Relaxed structures: Pca21 Bi2MoO6(120) on C2/c Ta2O5(110)

1 cell of Bi2MoO6(120) on 3 of Ta2O5(110), with [001] along [001]; the film is strained by +3.5% and −0.6% in the plane and −0.2% along its normal. The learned potential PET-MAD placed the film on the substrate, for up to three pairs of terminations. DFT then relaxed up to 6 Å on each side of the interface, with the rest of the substrate held and the rest of the film rigid, and the same atoms of each slab alone.

The interface (32 Bi, 16 Mo, 216 O and 48 Ta atoms), relaxed in r2SCAN+rVV10:
312
Lattice="5.5109 0 0 0.7559 19.9645 0 0 0 51.2" pbc="T T F"
O 1.065 6.513 6.84
O 4.991 13.168 6.84
O 3.406 19.823 6.84
O 2.091 3.45 6.973
O 0.506 10.105 6.973
O 4.431 16.76 6.973
Ta 2.144 1.623 7.486
Ta 0.559 8.278 7.486
Ta 4.485 14.932 7.486
O 5.141 3.926 7.894
O 3.556 10.581 7.894
O 1.971 17.235 7.894
O 0.434 1.407 7.993
O 4.36 8.062 7.993
O 2.775 14.717 7.993
Ta 1.289 5.003 8.082
Ta 5.215 11.658 8.082
Ta 3.63 18.313 8.082
O 3.338 1.763 8.85
O 1.753 8.418 8.85
O 5.678 15.073 8.85
O 2.851 5.627 8.93
O 1.266 12.282 8.93
O 5.192 18.936 8.93
Ta 4.984 2.69 9.316
Ta 3.399 9.345 9.316
Ta 1.814 16 9.316
O 5.647 5.959 9.406
O 4.062 12.613 9.406
O 2.477 19.268 9.406
O 1.294 3.523 9.742
O 5.22 10.177 9.742
O 3.635 16.832 9.742
O 4.011 3.858 10.476
Ta 4.089 6.007 10.451
O 2.426 10.512 10.476
Ta 2.504 12.662 10.451
O 0.841 17.167 10.476
Ta 0.919 19.317 10.451
O 5.396 1.186 10.553
O 3.811 7.841 10.553
O 2.226 14.495 10.553
O 2.562 1.565 11.473
Ta 2.196 3.437 11.52
O 0.977 8.22 11.473
Ta 0.611 10.092 11.52
O 4.903 14.874 11.473
Ta 4.537 16.747 11.52
O 2.304 5.546 11.572
O 0.72 12.2 11.572
O 4.645 18.855 11.572
O 5.046 5.787 12.252
O 3.461 12.442 12.252
O 1.876 19.097 12.252
O 0.659 3.413 12.512
O 4.585 10.068 12.512
O 3 16.722 12.512
Ta 2.908 0.199 12.738
Ta 1.323 6.854 12.738
Ta 5.249 13.508 12.738
O 3.414 3.611 13.021
O 1.829 10.266 13.021
O 5.755 16.921 13.021
O 4.437 0.906 13.49
O 2.852 7.561 13.49
O 1.267 14.216 13.49
Ta 4.943 4.319 13.774
Ta 3.358 10.973 13.774
Ta 1.773 17.628 13.774
O 1.682 1.105 13.999
O 5.608 7.76 13.999
O 4.023 14.414 13.999
O 1.221 5.385 14.259
O 5.147 12.04 14.259
O 3.562 18.695 14.259
O 3.976 5.638 14.907
O 2.391 12.293 14.907
O 0.806 18.948 14.907
Ta 0.153 1.094 15.032
Ta 4.079 7.749 15.032
Ta 2.494 14.403 15.032
O 5.304 2.971 15.081
O 3.719 9.626 15.081
O 2.134 16.28 15.081
O 2.548 3.305 15.937
O 0.963 9.96 15.937
O 4.889 16.615 15.937
Ta 2.188 5.182 15.986
Ta 0.603 11.837 15.986
Ta 4.529 18.492 15.986
O 3.876 0.638 16.111
O 2.291 7.293 16.111
O 0.706 13.948 16.111
O 1.12 0.891 16.759
O 5.046 7.546 16.759
O 3.461 14.2 16.759
O 0.659 5.171 17.019
O 4.585 11.826 17.019
O 3 18.481 17.019
Ta 2.908 1.957 17.244
Ta 1.323 8.612 17.244
Ta 5.249 15.267 17.244
O 3.414 5.37 17.528
O 1.829 12.024 17.528
O 5.755 18.679 17.528
O 4.437 2.665 17.997
O 2.852 9.319 17.997
O 1.267 15.974 17.997
Ta 4.943 6.077 18.28
Ta 3.358 12.732 18.28
Ta 1.773 19.387 18.28
O 1.682 2.863 18.506
O 5.608 9.518 18.506
O 4.023 16.173 18.506
O 2.806 0.489 18.766
O 1.221 7.144 18.766
O 5.146 13.798 18.766
O 0.049 0.753 19.402
O 3.967 7.388 19.434
O 2.381 14.032 19.429
Ta 0.151 2.885 19.523
Ta 4.064 9.517 19.511
Ta 2.494 16.158 19.54
O 5.296 4.75 19.59
O 3.704 11.384 19.585
O 2.134 18.035 19.578
Ta 3.834 0.238 20.48
Ta 2.216 6.888 20.513
O 0.901 11.699 20.53
Ta 0.607 13.552 20.509
O 4.893 18.346 20.481
O 3.881 2.467 20.631
O 2.527 5.064 20.552
O 2.252 9.071 20.557
O 0.703 15.706 20.616
O 1.095 2.748 21.248
O 4.954 9.352 21.286
O 3.452 15.97 21.265
O 2.256 0.242 21.481
O 0.608 6.846 21.495
O 4.559 13.563 21.529
Ta 1.296 10.215 21.774
Ta 5.217 16.937 21.781
Ta 2.965 3.638 21.87
O 5.01 0.549 21.973
O 3.354 7.223 22.087
O 1.803 13.808 22.063
O 2.882 10.945 22.497
O 1.323 17.669 22.488
Ta 1.113 1.221 22.679
O 4.424 4.458 22.682
Ta 5.038 7.81 22.764
Ta 3.379 14.389 22.848
O 1.161 8.831 23.079
O 4.162 18 23.086
O 2.717 2.301 23.175
O 5.749 11.31 23.232
O 5.079 15.514 23.241
O 1.77 4.819 23.326
O 0.251 2.551 23.905
Ta 4.094 11.078 23.91
Ta 2.529 17.726 23.942
O 2.541 15.823 23.994
O 3.632 12.985 24.101
O 2.02 19.872 24.1
Ta 0.171 4.372 24.184
O 5.081 6.46 24.193
O 4.234 9.085 24.154
O 3.959 0.232 24.606
Bi 3.055 6.271 25.108
O 1.093 17.977 25.281
Bi 5.511 15.94 25.444
Mo 6.068 19.906 25.56
O 4.111 4.526 25.708
O 1.033 9.047 25.832
O 3.701 17.483 25.821
O 4.093 10.874 25.898
O 1.209 4.354 25.952
O 0.177 1.593 26.241
Bi 2.265 2.501 26.41
Mo 4.956 9.196 26.405
O 4.395 14.263 26.407
O 1.53 14.561 26.475
O 4.115 7.603 26.6
Bi 5.867 12.759 26.712
O 2.532 19.762 26.7
O 5.28 19.236 27.052
Mo 3.348 18.408 27.434
Bi 5.177 4.451 27.94
O 5.184 9.795 28.056
Bi 2.958 14.654 28.066
O 2.073 17.37 28.113
O 3.93 2.74 28.317
O 1.294 2.868 28.314
O 1.534 7.584 28.292
O 4.73 17.029 28.385
O 4.589 12.623 28.524
O 1.813 12.752 28.532
O 3.205 5.474 28.849
O 3.783 19.503 28.904
Bi 5.082 0.748 28.989
Bi 3.07 10.917 28.99
O 0.886 15.122 29.207
Mo 2.565 7.027 29.543
Mo 5.945 16.855 29.67
O 3.492 8.546 30.008
O 0.816 18.622 30.13
Bi 2.386 3.081 30.163
Bi 5.756 13.11 30.284
O 0.35 4.263 30.485
O 3.598 14.151 30.64
O 1.216 1.265 30.671
O 4.361 11.17 30.728
O 3.921 1.132 30.799
O 1.626 11.125 30.803
O 2.272 16.622 30.796
O 1.408 6.707 30.852
Bi 5.568 9.399 31.086
O 5.004 16.355 31.081
Bi 3.129 19.389 31.068
O 4.099 6.241 31.221
Mo 3.048 15.42 31.842
Mo 5.445 5.357 31.954
O 1.671 14.579 32.55
Bi 5.141 1.355 32.727
O 1.83 4.448 32.656
Bi 2.829 11.354 32.723
O 4.599 4.241 33.029
O 4.354 9.6 32.966
O 1.903 19.59 32.954
O 1.594 9.562 33.066
O 4.409 14.154 33.071
O 4.65 19.54 33.063
O 0.486 6.646 33.161
O 3.504 16.595 33.191
O 0.72 12.168 33.417
O 3.008 2.156 33.523
Bi 2.732 7.689 33.536
Bi 5.792 17.646 33.536
Mo 2.626 3.862 34.138
Mo 5.748 13.8 34.174
O 3.188 5.487 34.85
Bi 5.528 9.892 34.792
O 0.679 15.499 34.77
Bi 3.087 19.886 34.769
O 0.205 1.072 35.072
O 3.421 11.007 35.101
O 1.247 3.542 35.186
O 4.274 8.078 35.224
O 2.141 13.415 35.247
O 1.822 18.054 35.216
O 1.508 7.991 35.328
O 4.558 17.962 35.323
Bi 5.449 6.265 35.61
O 4.886 13.221 35.605
Bi 3.011 16.255 35.592
O 3.98 3.107 35.745
Mo 2.929 12.286 36.366
Mo 5.326 2.223 36.478
O 1.553 11.445 37.074
O 1.711 1.314 37.18
Bi 2.711 8.22 37.248
Bi 5.779 18.186 37.252
O 4.236 6.466 37.49
O 1.784 16.456 37.478
O 4.481 1.107 37.553
O 1.476 6.428 37.59
O 4.29 11.019 37.595
O 4.532 16.406 37.587
O 0.367 3.511 37.685
O 3.386 13.461 37.715
Bi 2.538 4.409 38.031
Bi 5.711 14.578 38.079
O 3.706 19.004 38.147
O 0.739 9.144 38.378
Mo 2.489 0.724 38.659
Mo 5.556 10.783 38.791
O 2.967 2.463 39.232
O 0.599 12.445 39.215
Bi 5.439 6.646 39.309
Bi 3.012 16.684 39.327
O 1.061 0.408 39.619
O 3.378 8.039 39.632
O 5.971 18.022 39.606
O 1.368 4.82 39.849
O 1.696 14.953 39.818
O 4.105 4.876 39.907
O 4.439 14.916 39.858
Bi 5.24 2.837 40.218
Bi 2.855 13.062 40.222
O 4.578 10.541 40.297
O 3.725 0.377 40.529
O 1.72 10.496 40.62
Mo 2.563 8.897 41.015
Mo 5.912 19.075 41.095
O 1.287 7.797 41.454
Bi 2.669 4.7 41.609
O 2.071 17.993 41.603
O 1.402 2.967 41.824
Bi 5.568 14.892 41.839
O 1.495 13.001 41.945
O 4.386 13.016 41.933
O 3.984 3.011 41.957
O 0.468 0.437 42.092
Bi 5.692 11.378 42.168
O 4.889 18.226 42.159
Bi 2.553 1.219 42.305
O 3.564 9.058 42.403
O 3.628 15.707 42.587
Mo 2.587 17.088 43.149
O 1.135 16.323 43.733
O 3.176 18.138 44.353

The strained slab of Pca21 Bi2MoO6(120) alone (32 Bi, 16 Mo and 96 O atoms), relaxed in r2SCAN+rVV10:
144
Lattice="5.5109 0 0 0.7559 19.9645 0 0 0 33.6" pbc="T T F"
O 6.246 19.608 6.623
O 3.278 1.217 7.204
Mo 4.738 0.546 7.853
O 0.107 2.02 8.499
O 0.561 8.106 8.528
O 3.603 17.322 8.598
Bi 2.387 6.302 8.652
O 1.037 4.743 8.847
Bi 5.647 16.505 8.851
Bi 2.15 2.78 9.046
O 4.543 14.697 9.039
O 3.646 4.692 9.119
O 1.617 14.62 9.082
O 2.041 19.61 9.122
Bi 5.808 12.969 9.281
O 4.894 19.454 9.261
O 3.882 9.429 9.558
Mo 3.11 18.522 9.897
Mo 5.289 8.524 10.033
O 1.884 7.201 10.625
Bi 5.073 4.537 10.706
O 1.917 17.29 10.679
O 4.596 7.046 10.823
Bi 2.927 14.723 10.767
O 4.798 17.062 10.909
O 1.187 2.67 11.02
O 1.714 12.724 11.03
O 4.505 12.774 11.027
O 3.902 2.63 11.09
O 0.636 9.661 11.175
O 3.571 19.485 11.407
Bi 5.107 0.855 11.55
Bi 2.864 10.861 11.625
O 3.064 5.151 11.846
O 0.873 15.114 11.833
Mo 2.728 6.894 12.219
Mo 5.959 16.885 12.312
O 3.393 8.562 12.696
Bi 2.413 2.985 12.8
O 0.801 18.586 12.818
Bi 5.644 13.089 12.857
O 0.341 4.269 13.199
O 1.125 1.187 13.307
O 1.351 6.789 13.298
O 4.357 11.191 13.318
O 3.563 14.149 13.26
O 3.906 1.146 13.421
O 1.611 11.14 13.425
O 2.273 16.615 13.376
Bi 5.553 9.414 13.708
O 4.989 16.369 13.703
Bi 3.115 19.404 13.689
O 4.084 6.255 13.842
Mo 3.033 15.434 14.464
Mo 5.43 5.372 14.576
O 1.656 14.594 15.171
Bi 5.126 1.37 15.349
O 1.815 4.463 15.277
Bi 2.815 11.369 15.345
O 4.34 9.615 15.588
O 1.888 19.605 15.576
O 4.584 4.255 15.65
O 1.579 9.577 15.688
O 4.394 14.168 15.693
O 4.635 19.555 15.685
O 0.471 6.66 15.783
O 3.489 16.61 15.813
O 0.705 12.183 16.039
O 2.993 2.171 16.145
Bi 2.717 7.704 16.157
Bi 5.777 17.66 16.157
Mo 2.611 3.877 16.76
Mo 5.733 13.815 16.796
Bi 5.513 9.907 17.413
O 0.664 15.513 17.392
Bi 3.072 19.9 17.391
O 3.173 5.502 17.472
O 0.191 1.087 17.694
O 3.406 11.021 17.723
O 1.232 3.556 17.808
O 4.259 8.093 17.846
O 1.807 18.069 17.838
O 1.493 8.006 17.949
O 2.126 13.43 17.869
O 4.543 17.976 17.945
Bi 5.434 6.28 18.232
O 4.871 13.235 18.227
Bi 2.996 16.27 18.213
O 3.965 3.121 18.366
Mo 2.914 12.3 18.988
Mo 5.311 2.238 19.1
O 1.538 11.46 19.695
O 1.696 1.329 19.801
Bi 2.696 8.235 19.869
Bi 5.764 18.2 19.873
O 4.221 6.48 20.112
O 1.77 16.471 20.1
O 4.466 1.121 20.175
O 1.461 6.442 20.212
O 4.275 11.034 20.217
O 4.517 16.42 20.209
O 0.352 3.526 20.307
O 3.371 13.476 20.337
Bi 2.523 4.424 20.652
Bi 5.696 14.592 20.701
O 3.691 19.018 20.769
O 0.724 9.158 21
Mo 2.474 0.738 21.281
Mo 5.542 10.798 21.413
O 0.584 12.46 21.837
O 2.952 2.477 21.854
Bi 5.424 6.66 21.931
Bi 2.997 16.698 21.948
O 1.046 0.422 22.241
O 5.956 18.036 22.227
O 3.363 8.053 22.254
O 1.681 14.968 22.44
O 1.353 4.835 22.471
O 4.09 4.891 22.529
O 4.424 14.931 22.479
Bi 5.226 2.852 22.84
Bi 2.84 13.076 22.843
O 4.563 10.556 22.918
O 3.71 0.391 23.151
O 1.705 10.51 23.242
Mo 2.549 8.911 23.637
Mo 5.897 19.09 23.716
O 1.272 7.812 24.076
Bi 2.654 4.715 24.231
O 2.056 18.008 24.225
O 1.387 2.981 24.445
Bi 5.553 14.907 24.461
O 3.969 3.026 24.579
O 1.48 13.016 24.566
O 4.371 13.03 24.554
O 0.453 0.452 24.714
Bi 5.677 11.393 24.79
O 4.874 18.24 24.78
Bi 2.538 1.233 24.927
O 3.549 9.072 25.025
O 3.613 15.721 25.209
Mo 2.572 17.102 25.771
O 1.12 16.337 26.354
O 3.162 18.153 26.975

The interface (32 Bi, 16 Mo, 216 O and 48 Ta atoms), relaxed in r2SCAN+rVV10:
312
Lattice="5.5109 0 0 0.7559 19.9645 0 0 0 51.2" pbc="T T F"
O 1.065 6.513 6.577
O 4.991 13.168 6.577
O 3.406 19.823 6.577
O 2.091 3.45 6.71
O 0.506 10.105 6.71
O 4.431 16.76 6.71
Ta 2.144 1.623 7.223
Ta 0.559 8.278 7.223
Ta 4.485 14.932 7.223
O 5.141 3.926 7.631
O 3.556 10.581 7.631
O 1.971 17.235 7.631
O 0.434 1.407 7.73
O 4.36 8.062 7.73
O 2.775 14.717 7.73
Ta 1.289 5.003 7.819
Ta 5.215 11.658 7.819
Ta 3.63 18.313 7.819
O 3.338 1.763 8.587
O 1.753 8.418 8.587
O 5.678 15.073 8.587
O 2.851 5.627 8.667
O 1.266 12.282 8.667
O 5.192 18.936 8.667
Ta 4.984 2.69 9.053
O 5.647 5.959 9.143
Ta 3.399 9.345 9.053
O 4.062 12.613 9.143
Ta 1.814 16 9.053
O 2.477 19.268 9.143
O 1.294 3.523 9.479
O 5.22 10.177 9.479
O 3.635 16.832 9.479
O 4.011 3.858 10.213
Ta 4.089 6.007 10.188
O 2.426 10.512 10.213
Ta 2.504 12.662 10.188
O 0.841 17.167 10.213
Ta 0.919 19.317 10.188
O 5.396 1.186 10.291
O 3.811 7.841 10.291
O 2.226 14.495 10.291
O 2.562 1.565 11.21
O 0.977 8.22 11.21
O 4.903 14.874 11.21
Ta 2.196 3.437 11.257
O 2.304 5.546 11.309
Ta 0.611 10.092 11.257
O 0.72 12.2 11.309
Ta 4.537 16.747 11.257
O 4.645 18.855 11.309
O 5.046 5.787 11.989
O 3.461 12.442 11.989
O 1.876 19.097 11.989
O 0.659 3.413 12.249
O 4.585 10.068 12.249
O 3 16.722 12.249
Ta 2.908 0.199 12.475
Ta 1.323 6.854 12.475
Ta 5.249 13.508 12.475
O 3.414 3.611 12.758
O 1.829 10.266 12.758
O 5.755 16.921 12.758
O 4.437 0.906 13.227
O 2.852 7.561 13.227
O 1.267 14.216 13.227
Ta 4.943 4.319 13.51
Ta 3.358 10.973 13.51
Ta 1.773 17.628 13.51
O 1.682 1.105 13.736
O 5.608 7.76 13.736
O 4.023 14.414 13.736
O 1.221 5.385 13.996
O 5.147 12.04 13.996
O 3.562 18.695 13.996
O 3.976 5.638 14.644
O 2.391 12.293 14.644
O 0.806 18.948 14.644
Ta 0.153 1.094 14.769
O 5.304 2.971 14.818
Ta 4.079 7.749 14.769
O 3.719 9.626 14.818
Ta 2.494 14.403 14.769
O 2.134 16.28 14.818
O 2.548 3.305 15.674
Ta 2.188 5.182 15.723
O 0.963 9.96 15.674
Ta 0.603 11.837 15.723
O 4.889 16.615 15.674
Ta 4.529 18.492 15.723
O 3.876 0.638 15.848
O 2.291 7.293 15.848
O 0.706 13.948 15.848
O 1.12 0.891 16.496
O 5.046 7.546 16.496
O 3.461 14.2 16.496
O 0.659 5.171 16.756
O 4.585 11.826 16.756
O 3 18.481 16.756
Ta 2.908 1.957 16.982
Ta 1.323 8.612 16.982
Ta 5.249 15.267 16.982
O 3.414 5.37 17.265
O 1.829 12.024 17.265
O 5.755 18.679 17.265
O 4.437 2.665 17.734
O 2.852 9.319 17.734
O 1.267 15.974 17.734
Ta 4.943 6.077 18.017
Ta 3.358 12.732 18.017
Ta 1.773 19.387 18.017
O 1.682 2.863 18.243
O 5.608 9.518 18.243
O 4.023 16.173 18.243
O 2.806 0.489 18.503
O 1.221 7.144 18.503
O 5.146 13.798 18.503
O 0.044 0.744 19.166
O 3.954 7.369 19.163
Ta 4.052 9.521 19.231
O 2.39 14.054 19.158
Ta 0.16 2.85 19.276
O 5.298 4.729 19.306
O 3.698 11.385 19.323
Ta 2.501 16.176 19.275
O 2.13 18.041 19.32
Ta 2.196 6.836 20.199
O 0.895 11.705 20.192
Ta 3.78 0.264 20.285
O 2.53 5.024 20.273
O 2.26 9.032 20.264
Ta 0.656 13.562 20.255
O 4.85 18.377 20.319
O 3.885 2.464 20.39
O 0.716 15.751 20.368
O 1.083 2.753 21.035
O 4.955 9.295 20.966
O 3.448 16.048 21.033
O 0.559 6.796 21.148
O 2.223 0.278 21.288
O 4.603 13.621 21.266
Ta 1.299 10.228 21.435
Ta 2.927 3.6 21.635
Ta 5.239 16.908 21.561
O 4.997 0.573 21.791
O 3.281 7.143 21.808
O 1.884 13.84 21.763
O 2.913 10.99 22.09
O 1.329 17.743 22.241
Ta 4.939 7.729 22.367
O 4.398 4.511 22.47
Ta 1.051 1.244 22.594
Ta 3.464 14.437 22.613
O 1.152 8.826 22.721
O 5.721 11.306 22.79
O 2.738 2.253 22.916
O 1.767 4.701 23.025
O 5.072 15.595 22.992
O 4.257 18.07 23.005
Ta 4.065 11.051 23.552
Ta 2.558 17.984 23.614
O 4.232 9.096 23.71
O 0.24 2.571 23.801
Ta 0.183 4.464 23.84
O 3.778 13.02 23.807
O 2.515 15.902 23.792
O 5.432 6.609 23.93
O 2.084 19.837 23.923
O 1.128 13.499 24.516
O 2.378 10.917 24.839
Bi 0.843 8.371 25.062
O 5.228 10.858 25.412
Bi 1.067 15.679 25.383
Mo 1.115 12.057 25.469
O 2.088 17.761 25.539
O 5.595 4.438 25.85
O 4.847 13.08 26.509
O 2.781 14.942 26.487
O 4.974 8.124 26.644
O 5.162 17.715 26.591
Bi 0.921 19.365 26.617
O 2.163 7.825 26.778
O 2.059 2.868 26.991
O 1.877 12.393 27.02
Bi 3.461 9.551 27.075
Mo 0.691 3.773 27.483
Mo 3.717 13.813 27.616
O 4.234 4.867 28.347
O 4.851 14.966 28.382
Bi 4.002 17.534 28.351
O 2.184 19.237 28.373
O 5.39 2.53 28.524
O 1.425 5.049 28.487
Bi 0.789 7.604 28.486
O 5.013 19.487 28.68
O 1.901 9.505 28.884
O 4.672 9.54 28.878
O 3.611 12.537 28.911
O 2.157 14.764 28.933
Bi 3.169 1.479 29.267
O 5.951 17.026 29.348
O 2.954 7.066 29.408
Bi 0.667 11.329 29.368
Mo 3.357 5.299 29.772
Mo 0.84 15.247 29.963
Bi 1.137 19.075 30.297
O 2.707 3.634 30.378
O 5.858 13.571 30.546
Bi 3.47 9.127 30.621
O 1.6 1.082 30.826
O 3.208 18.048 30.818
O 5.617 8.075 30.879
O 4.659 5.548 30.951
O 4.363 1.135 31.069
O 4.803 11.008 31.083
O 2.068 11.129 31.064
O 4.477 15.625 31.055
Bi 3.616 12.836 31.333
O 1.741 15.87 31.346
Bi 0.422 2.861 31.352
O 1.89 6.02 31.486
Mo 3.697 16.805 32.107
Mo 0.544 6.903 32.22
O 5.074 17.646 32.815
O 4.159 7.813 32.921
Bi 3.16 0.906 32.989
Bi 0.848 10.905 32.993
O 1.635 2.661 33.231
O 4.842 12.635 33.219
O 4.395 2.699 33.331
O 1.39 8.02 33.294
O 2.095 12.685 33.328
O 2.336 18.072 33.336
O 5.503 5.615 33.427
O 3.241 15.63 33.457
O 5.27 0.093 33.683
Bi 3.257 4.572 33.801
O 2.981 10.105 33.788
Bi 0.953 14.579 33.801
Mo 3.364 8.399 34.404
Mo 0.997 18.425 34.439
Bi 3.658 12.339 35.034
O 6.066 16.727 35.035
Bi 0.461 2.369 35.057
O 2.801 6.774 35.115
O 5.784 11.188 35.338
O 2.568 1.254 35.367
O 1.715 4.183 35.49
O 4.742 8.719 35.452
O 4.923 14.171 35.482
O 4.604 18.81 35.513
O 4.482 4.27 35.593
O 2.187 14.263 35.589
Bi 0.54 5.995 35.876
Bi 3.734 15.97 35.857
O 1.859 19.005 35.87
O 2.009 9.154 36.01
Mo 3.816 19.939 36.631
Mo 0.663 10.038 36.744
O 4.436 0.816 37.339
O 4.278 10.947 37.445
Bi 3.278 4.041 37.513
Bi 0.967 14.04 37.517
O 4.96 15.769 37.744
O 1.753 5.795 37.756
O 1.508 11.154 37.818
O 1.699 1.241 37.861
O 4.513 5.833 37.855
O 2.213 15.819 37.852
O 5.622 8.749 37.951
O 3.359 18.764 37.981
Bi 3.428 7.737 38.322
Bi 1.121 17.777 38.284
O 5.404 3.255 38.521
O 3.02 13.237 38.467
Mo 3.502 11.516 38.923
Mo 0.433 1.553 39.104
O 2.97 9.862 39.539
Bi 3.743 15.521 39.519
O 6.191 19.731 39.513
Bi 0.58 5.439 39.594
O 2.644 4.377 39.947
O 4.897 11.838 39.926
O 0.63 14.241 39.919
O 5.113 17.317 39.944
O 2.357 17.369 40.108
O 1.894 7.388 40.198
O 4.627 7.492 40.159
O 4.139 1.757 40.343
Bi 3.974 19.187 40.302
O 1.425 1.921 40.444
Bi 0.69 9.328 40.427
O 2.208 11.998 40.872
Mo 3.512 3.263 41.155
Mo 0.862 13.217 41.407
O 4.915 4.243 41.532
Bi 3.324 7.595 41.883
Bi 0.97 17.088 41.906
O 4.671 14.607 41.995
O 4.585 9.371 42.122
O 1.979 9.262 42.212
O 4.717 18.431 42.296
O 5.403 12.093 42.443
O 1.863 14.18 42.435
O 2.738 2.981 42.64
Bi 3.354 11.02 42.626
O 1.943 18.893 42.552
Mo 4.03 15.045 43.633
O 2.769 16.474 43.633
Bi 3.404 18.482 43.895
O 5.336 15.94 44.335
O 3.702 13.672 44.592

The strained slab of Pca21 Bi2MoO6(120) alone (32 Bi, 16 Mo and 96 O atoms), relaxed in r2SCAN+rVV10:
144
Lattice="5.5109 0 0 0.7559 19.9645 0 0 0 33.6" pbc="T T F"
O 0.906 13.3 6.563
O 2.277 10.972 7.175
Bi 0.472 8.707 7.351
Mo 1.074 12.115 7.764
O 5.339 10.643 7.932
O 5.495 4.039 8.649
O 4.483 8.16 8.623
O 4.644 12.979 8.667
O 1.744 8.425 8.945
O 2.195 17.839 9.037
Bi 0.97 16.079 9.082
O 5.058 17.878 9.053
O 1.865 12.774 9.253
Bi 3.435 9.871 9.354
O 3.031 15.253 9.402
Bi 0.881 19.532 9.401
O 2.099 2.706 9.735
Mo 3.764 13.644 10.019
Mo 0.688 3.666 10.146
Bi 3.673 17.673 10.731
O 5.168 14.441 10.82
O 4.215 4.798 10.889
Bi 0.815 7.69 10.882
O 1.394 5.103 11.035
O 2.27 19.465 11.107
O 5.333 2.41 11.249
O 4.763 9.508 11.17
O 3.65 12.243 11.195
O 0.878 16.577 11.227
O 5.081 19.471 11.164
O 1.969 9.516 11.341
Bi 3.196 1.551 11.689
O 2.889 7.082 11.743
O 2.382 14.365 11.674
Bi 0.706 11.324 11.785
Mo 3.27 5.296 12.229
Mo 0.972 15.064 12.417
O 2.673 3.587 12.854
Bi 3.525 9.119 12.95
Bi 1.145 19.226 12.979
O 5.85 13.498 13.15
O 5.69 8.007 13.23
O 1.582 1.029 13.443
O 4.552 5.608 13.425
O 4.552 15.756 13.371
O 3.171 18.094 13.352
O 4.383 1.121 13.508
O 4.832 10.978 13.468
O 2.088 11.115 13.504
Bi 0.441 2.847 13.791
Bi 3.635 12.822 13.772
O 1.761 15.856 13.786
O 1.91 6.006 13.925
Mo 3.717 16.791 14.546
Mo 0.564 6.889 14.659
O 5.094 17.632 15.254
Bi 3.18 0.892 15.428
O 4.179 7.799 15.36
Bi 0.868 10.891 15.432
O 1.655 2.647 15.671
O 1.41 8.006 15.733
O 4.862 12.621 15.659
O 4.415 2.685 15.771
O 2.115 12.671 15.768
O 2.356 18.058 15.776
O 5.523 5.601 15.866
O 3.261 15.616 15.896
O 5.29 0.079 16.122
Bi 3.277 4.558 16.24
O 3.001 10.091 16.227
Bi 0.973 14.565 16.24
Mo 3.383 8.384 16.843
Mo 1.017 18.411 16.878
Bi 0.481 2.355 17.496
Bi 3.678 12.325 17.474
O 6.086 16.712 17.475
O 2.821 6.76 17.555
O 2.588 1.24 17.806
O 5.803 11.175 17.777
O 1.735 4.169 17.929
O 4.762 8.705 17.891
O 4.943 14.157 17.921
O 4.502 4.256 18.032
O 2.207 14.249 18.028
O 4.624 18.796 17.952
Bi 0.56 5.981 18.315
Bi 3.754 15.956 18.296
O 1.879 18.991 18.31
O 2.029 9.14 18.449
Mo 3.836 19.925 19.07
Mo 0.683 10.024 19.183
O 4.456 0.802 19.778
O 4.298 10.933 19.884
Bi 3.298 4.027 19.952
Bi 0.986 14.025 19.956
O 1.773 5.781 20.195
O 4.98 15.755 20.183
O 1.719 1.227 20.3
O 4.533 5.819 20.295
O 1.528 11.14 20.258
O 2.233 15.805 20.292
O 5.642 8.735 20.39
O 3.379 18.75 20.42
Bi 1.141 17.763 20.723
Bi 3.448 7.723 20.762
O 3.039 13.223 20.906
O 5.424 3.241 20.96
Mo 3.522 11.502 21.362
Mo 0.453 1.539 21.543
Bi 0.6 5.426 22.033
O 2.99 9.848 21.978
Bi 3.763 15.507 21.958
O 6.211 19.717 21.952
O 2.664 4.363 22.386
O 4.917 11.824 22.365
O 0.65 14.227 22.359
O 5.133 17.303 22.384
O 2.377 17.355 22.547
O 1.914 7.374 22.637
O 4.647 7.479 22.598
Bi 3.994 19.173 22.741
O 4.159 1.743 22.782
O 1.444 1.907 22.883
Bi 0.71 9.314 22.866
O 2.228 11.984 23.311
Mo 3.532 3.249 23.595
Mo 0.882 13.203 23.846
O 4.935 4.229 23.971
Bi 3.343 7.581 24.322
Bi 0.989 17.074 24.345
O 4.69 14.593 24.435
O 4.605 9.357 24.561
O 1.999 9.248 24.651
O 4.737 18.417 24.735
O 5.423 12.079 24.882
O 1.882 14.166 24.874
O 1.963 18.879 24.991
O 2.757 2.967 25.079
Bi 3.373 11.005 25.066
Mo 4.05 15.031 26.072
O 2.789 16.46 26.072
Bi 3.424 18.468 26.335
O 5.356 15.926 26.774
O 3.722 13.658 27.032
